Relaxed structures: P21212 Pd7Se4(010) on P4/mmm TiAl(110)

3 cells of Pd7Se4(010) on 7 of TiAl(110), with [10-1] along [1-1-2]; the film is strained by +4.2% and −2.9% in the plane and −1.2% along its normal. The learned potential PET-MAD placed the film on the substrate, for up to three pairs of terminations. DFT then relaxed up to 6 Å on each side of the interface, with the rest of the substrate held and the rest of the film rigid, and the same atoms of each slab alone.

The strained slab of P21212 Pd7Se4(010) alone (63 Pd and 36 Se atoms), relaxed in r2SCAN+rVV10:
99
Lattice="3.9686 8.1226 0 -11.9057 4.0613 0 0 0 28" pbc="T T F"
Se -3.198 4.233 6.629
Se -0.171 2.239 7.167
Pd -5.48 4.522 7.168
Se -3.088 8.457 7.184
Se 1.842 6.862 7.265
Se -8.052 4.166 7.844
Pd -3.724 2.314 8.023
Pd -3.304 6.176 8.137
Se -7.849 7.984 8.051
Pd -5.339 8.254 8.199
Pd -1.421 4.061 8.254
Pd -10.642 4.71 8.348
Pd -6.476 2.312 8.412
Pd 1.501 3.462 8.414
Pd -1.577 0.747 8.542
Pd -8.077 10.421 8.499
Pd -1.255 8.021 8.844
Pd -6.764 5.926 9.04
Pd 0.615 5.92 9.11
Pd -5.374 10.776 9.382
Pd -4.552 4.266 9.717
Se -4.825 6.939 10.324
Pd -2.149 2.629 10.45
Se -10.069 5.947 10.424
Se 0.531 8.588 10.367
Pd -8.644 8.034 10.461
Pd -3.478 9.043 10.525
Se -0.629 4.618 10.829
Pd -8.106 4.542 10.936
Pd -2.644 5.955 10.875
Pd 2.512 7.218 10.885
Se -7.226 10.04 10.898
Se -6.147 3.024 11.034
Pd -0.093 1.428 11.837
Pd -6.635 6.865 11.924
Pd -1.308 8.201 11.935
Pd -4.065 2.609 12.363
Pd 1.227 3.963 12.363
Pd -5.388 9.378 12.363
Se -8.856 3.612 13.146
Se -3.564 4.966 13.146
Se 1.727 6.32 13.146
Pd -6.264 4.31 13.186
Pd -0.973 5.664 13.186
Pd -7.587 11.079 13.186
Se -1.976 1.787 13.312
Se -8.59 7.202 13.312
Se -3.299 8.556 13.312
Pd -10.224 5.46 14.087
Pd -4.933 6.813 14.087
Pd 0.359 8.167 14.087
Pd -0.382 3.182 14.558
Pd -6.996 8.597 14.558
Pd -1.705 9.95 14.558
Se -11.793 4.078 15.446
Se -6.501 5.432 15.446
Se -1.21 6.785 15.446
Pd -7.884 3.335 15.468
Pd -2.593 4.689 15.468
Pd 2.698 6.042 15.468
Pd -1.911 1.296 15.955
Se -3.963 2.69 16.035
Se 1.329 4.044 16.035
Pd -8.525 6.711 15.955
Pd -3.234 8.065 15.955
Se -5.285 9.459 16.035
Pd -9.937 4.405 16.971
Pd -4.646 5.759 16.971
Pd 0.645 7.113 16.971
Pd -5.928 3.224 17.421
Pd -0.637 4.578 17.421
Pd -7.251 9.993 17.421
Se -1.105 2.213 18.213
Se -7.72 7.628 18.213
Se -2.428 8.981 18.213
Pd -3.7 1.516 18.259
Pd -10.314 6.931 18.259
Pd -5.023 8.285 18.259
Se -8.025 4.035 18.395
Se -2.734 5.389 18.395
Se 2.557 6.743 18.395
Pd -11.624 4.468 19.169
Pd -6.333 5.822 19.169
Pd -1.042 7.176 19.169
Pd -4.382 3.944 19.612
Pd 0.91 5.297 19.612
Pd -5.705 10.713 19.612
Pd -2.09 2.51 20.424
Pd -8.704 7.925 20.424
Pd -3.412 9.279 20.424
Se -10.101 5.872 20.561
Se -4.81 7.225 20.561
Se 0.482 8.579 20.561
Pd -8.089 4.526 20.823
Pd -2.798 5.88 20.823
Pd 2.493 7.234 20.823
Se -6.107 3.121 21.107
Se -0.816 4.475 21.107
Se -7.43 9.89 21.107

The interface (42 Al, 63 Pd, 36 Se and 42 Ti atoms), relaxed in r2SCAN+rVV10:
183
Lattice="3.9686 8.1226 0 -11.9057 4.0613 0 0 0 40.32" pbc="T T F"
Al -3.971 2.028 7.411
Al -0.003 2.028 7.411
Ti -9.925 4.061 7.41
Ti -5.957 4.061 7.41
Ti -1.988 4.061 7.41
Ti 1.981 4.061 7.41
Al -7.94 6.089 7.411
Al -3.971 6.089 7.411
Al -0.003 6.089 7.411
Ti -5.957 8.122 7.41
Ti -1.988 8.122 7.41
Ti 1.981 8.122 7.41
Al -7.94 10.15 7.411
Al -3.971 10.15 7.411
Al -1.984 2.029 9.343
Al -9.922 6.091 9.343
Al -5.953 6.091 9.343
Al -1.984 6.09 9.343
Al 1.984 6.09 9.343
Al -5.953 10.152 9.343
Al -1.984 10.152 9.343
Ti -7.936 4.059 9.379
Ti -3.968 4.059 9.379
Ti 0.001 4.059 9.379
Ti -7.936 8.121 9.379
Ti -3.968 8.121 9.379
Ti 0.001 8.121 9.379
Ti -7.936 12.182 9.379
Al -3.97 2.03 11.344
Al -0.001 2.03 11.344
Ti -9.922 4.061 11.348
Ti -5.953 4.061 11.348
Ti -1.985 4.061 11.348
Ti 1.984 4.061 11.348
Al -7.938 6.091 11.344
Al -3.97 6.091 11.344
Al -0.001 6.091 11.344
Ti -5.953 8.122 11.348
Ti -1.985 8.122 11.348
Ti 1.984 8.122 11.348
Al -7.938 10.152 11.344
Al -3.97 10.152 11.344
Ti -0.002 0.02 13.261
Al -2.002 2.048 13.335
Ti -7.936 4.041 13.275
Ti -3.979 4.042 13.321
Ti -0.023 4.079 13.302
Al -9.926 6.101 13.295
Al -5.95 6.063 13.335
Al 1.978 6.1 13.316
Ti -7.92 8.1 13.269
Ti -3.965 8.091 13.318
Ti -0.034 8.121 13.318
Al -5.94 10.123 13.305
Al -2 10.118 13.348
Al -2.008 6.096 13.372
Ti -9.948 4.054 15.202
Al -7.969 6.054 15.245
Ti -9.893 8.138 15.227
Ti 2.031 8.158 15.242
Al -7.882 10.152 15.203
Al -4.003 1.988 15.345
Al 0.024 2.071 15.312
Ti -6.015 3.968 15.334
Ti -1.997 4.075 15.338
Al -0.012 6.114 15.315
Ti -5.974 8.054 15.313
Al -4.045 10.092 15.321
Al -4.022 6.051 15.387
Ti -2.067 8.103 15.42
Al 2.169 6.104 16.985
Al -1.924 2.067 17.177
Ti -8.142 4.019 17.243
Al -9.883 6.206 17.191
Al -6.048 10.125 17.233
Ti -11.807 4.146 17.312
Al -6.2 5.9 17.273
Ti -7.906 8.101 17.282
Al -2.228 10.168 17.349
Ti -4.012 3.992 17.358
Ti 0.084 4.174 17.43
Al -2.002 6.049 17.353
Ti 0.146 8.016 17.404
Ti -4.381 7.955 17.629
Pd -2.12 8.129 18.744
Se -3.95 1.951 18.901
Pd -8.243 10.267 18.98
Pd -6.155 3.962 19.099
Se -9.832 4.166 19.063
Pd -8.149 6.093 19.149
Se 0.974 6.17 19.095
Pd -4.175 10.155 19.081
Pd -1.595 0.657 19.228
Se -4.372 5.807 19.234
Pd -2.162 4.545 19.353
Se -0.245 2.87 19.544
Se -6.818 8.215 19.535
Pd -0.852 6.589 20.598
Pd -4.658 7.868 20.73
Pd -11.403 3.992 20.832
Pd -10.131 6.538 21.109
Pd 0.214 9.159 21.139
Se -4.216 10.147 21.706
Pd -5.79 2.81 21.769
Se -3.094 3.405 21.833
Pd -0.517 4.017 21.815
Se -7.959 5.575 21.756
Se -9.507 8.799 21.831
Pd -7.044 9.451 21.79
Se -2.744 7.026 21.967
Se 2.409 8.31 21.989
Pd -4.412 5.269 22.726
Pd 0.901 6.509 22.716
Pd -9.561 3.836 22.762
Pd -6.432 7.003 23.11
Pd 0.169 1.572 23.205
Pd -1.17 8.345 23.258
Pd -2.036 3.096 24.097
Se -5.944 3.839 24.075
Se -0.653 5.193 24.075
Pd -8.651 8.511 24.097
Pd -3.359 9.865 24.097
Se -7.267 10.608 24.075
Pd -7.969 5.119 24.585
Pd -2.677 6.472 24.585
Pd 2.614 7.826 24.585
Se -10.02 6.512 24.665
Se -4.729 7.866 24.665
Se 0.563 9.22 24.665
Pd -4.1 4.106 25.606
Pd 1.191 5.46 25.606
Pd -5.423 10.874 25.606
Pd -0.078 2.945 26.076
Pd -6.692 8.36 26.076
Pd -1.401 9.714 26.076
Se -0.581 0.586 26.866
Pd -9.79 5.303 26.905
Se -7.195 6.001 26.866
Pd -4.499 6.657 26.905
Se -1.904 7.355 26.866
Pd 0.793 8.01 26.905
Se -2.17 3.762 27.027
Se -8.784 9.177 27.027
Se -3.493 10.531 27.027
Pd -5.831 4.151 27.806
Pd -0.539 5.505 27.806
Pd -7.153 10.92 27.806
Pd -3.78 2.341 28.241
Pd 1.512 3.694 28.241
Pd -5.103 9.109 28.241
Pd -1.582 0.872 29.081
Se -9.56 4.169 29.15
Se -4.269 5.523 29.15
Pd -8.196 6.287 29.081
Se 1.022 6.877 29.15
Pd -2.905 7.64 29.081
Pd -7.52 2.829 29.692
Pd -2.229 4.183 29.692
Pd -8.843 9.598 29.692
Se -0.106 2.771 29.771
Se -6.721 8.186 29.771
Se -1.429 9.54 29.771
Pd -11.484 4.104 30.671
Pd -6.193 5.458 30.671
Pd -0.902 6.812 30.671
Pd -3.22 1.238 31.166
Pd -9.835 6.653 31.166
Pd -4.543 8.007 31.166
Pd -5.417 3.005 31.694
Pd -0.125 4.359 31.694
Pd -6.74 9.774 31.694
Se -2.935 3.594 32.013
Se 2.356 4.948 32.013
Se -4.258 10.363 32.013
Se -7.91 5.739 32.379
Se -2.618 7.092 32.379
Se 2.673 8.446 32.379
Pd -9.676 4.077 32.621
Pd -4.384 5.43 32.621
Pd 0.907 6.784 32.621
Pd 0.3 1.933 33.035
Pd -6.315 7.348 33.035
Pd -1.023 8.702 33.035

The strained slab of P21212 Pd7Se4(010) alone (63 Pd and 36 Se atoms), relaxed in r2SCAN+rVV10:
99
Lattice="3.9686 8.1226 0 -11.9057 4.0613 0 0 0 28" pbc="T T F"
Se -9.572 3.977 6.977
Se -4.283 5.319 6.976
Se 1.005 6.667 6.979
Pd -1.646 0.611 7.285
Pd -8.254 6.044 7.284
Pd -2.967 7.386 7.281
Se -0.341 2.665 7.52
Se -6.945 8.095 7.522
Se -1.662 9.44 7.518
Pd -7.647 2.701 7.678
Pd -2.358 4.045 7.681
Pd -8.974 9.457 7.684
Pd -6.126 4.996 8.539
Pd -0.839 6.343 8.54
Pd -7.448 11.756 8.538
Pd -10.323 6.144 8.964
Pd -5.027 7.505 8.967
Pd 0.257 8.852 8.966
Pd -5.803 2.444 9.835
Se -3.196 3.059 9.761
Pd -0.505 3.798 9.836
Se 2.089 4.411 9.763
Pd -7.118 9.217 9.838
Se -4.511 9.835 9.761
Se -8.152 5.362 9.898
Se -2.862 6.711 9.901
Se 2.43 8.064 9.896
Pd -9.761 3.609 10.732
Pd -4.472 4.96 10.732
Pd 0.818 6.317 10.732
Pd 0.04 1.334 11.155
Pd -6.574 6.752 11.155
Pd -1.284 8.105 11.157
Se -6.07 3.599 12.045
Se -0.779 4.953 12.045
Se -7.393 10.368 12.045
Pd -2.162 2.856 12.067
Pd -8.776 8.271 12.067
Pd -3.485 9.625 12.067
Pd -8.094 4.879 12.555
Pd -2.803 6.232 12.555
Se -10.146 6.273 12.635
Se -4.854 7.626 12.635
Pd 2.489 7.586 12.555
Se 0.437 8.98 12.635
Pd -4.226 3.866 13.576
Pd 1.066 5.22 13.576
Pd -5.549 10.635 13.576
Pd -0.203 2.705 14.046
Pd -6.818 8.12 14.046
Pd -1.526 9.474 14.046
Se -0.707 0.346 14.836
Se -7.321 5.761 14.836
Se -2.029 7.115 14.836
Pd -9.916 5.063 14.875
Pd -4.624 6.417 14.875
Pd 0.667 7.771 14.875
Se -2.296 3.522 14.997
Se -8.91 8.937 14.997
Se -3.618 10.291 14.997
Pd -5.956 3.911 15.775
Pd -0.665 5.265 15.775
Pd -7.279 10.68 15.775
Pd -3.905 2.101 16.211
Pd 1.386 3.455 16.211
Pd -5.228 8.87 16.211
Pd -1.708 0.632 17.05
Se -9.686 3.93 17.119
Se -4.395 5.283 17.119
Pd -8.322 6.047 17.05
Se 0.897 6.637 17.119
Pd -3.03 7.401 17.05
Se -0.232 2.531 17.741
Pd -2.355 3.943 17.661
Se -6.846 7.946 17.741
Se -1.555 9.3 17.741
Pd -8.969 9.358 17.661
Pd -3.677 10.712 17.661
Pd -6.319 5.218 18.64
Pd -1.027 6.572 18.64
Pd -7.642 11.987 18.64
Pd -9.96 6.413 19.136
Pd -4.669 7.767 19.136
Pd 0.623 9.121 19.136
Pd -5.543 2.765 19.664
Pd -0.251 4.119 19.664
Pd -6.865 9.534 19.664
Se -3.061 3.354 19.983
Se 2.23 4.708 19.983
Se -4.384 10.123 19.983
Se -8.036 5.499 20.349
Se -2.744 6.853 20.349
Se 2.547 8.206 20.349
Pd -9.801 3.837 20.591
Pd -4.51 5.191 20.591
Pd 0.782 6.544 20.591
Pd 0.174 1.693 21.005
Pd -6.44 7.108 21.005
Pd -1.149 8.462 21.005
